Relaxed crystal structures

MgZn2Sb2 (P-3m1), no spin, relaxed in r2SCAN+rVV10:
{"group": "P-3m1", "cell": {"a": 4.312, "c": 7.175}, "sites": [["Mg", "1a", 0, 0, 0], ["Zn", "2d", "1/3", "2/3", 0.6189], ["Sb", "2d", "1/3", "2/3", 0.2369]]}
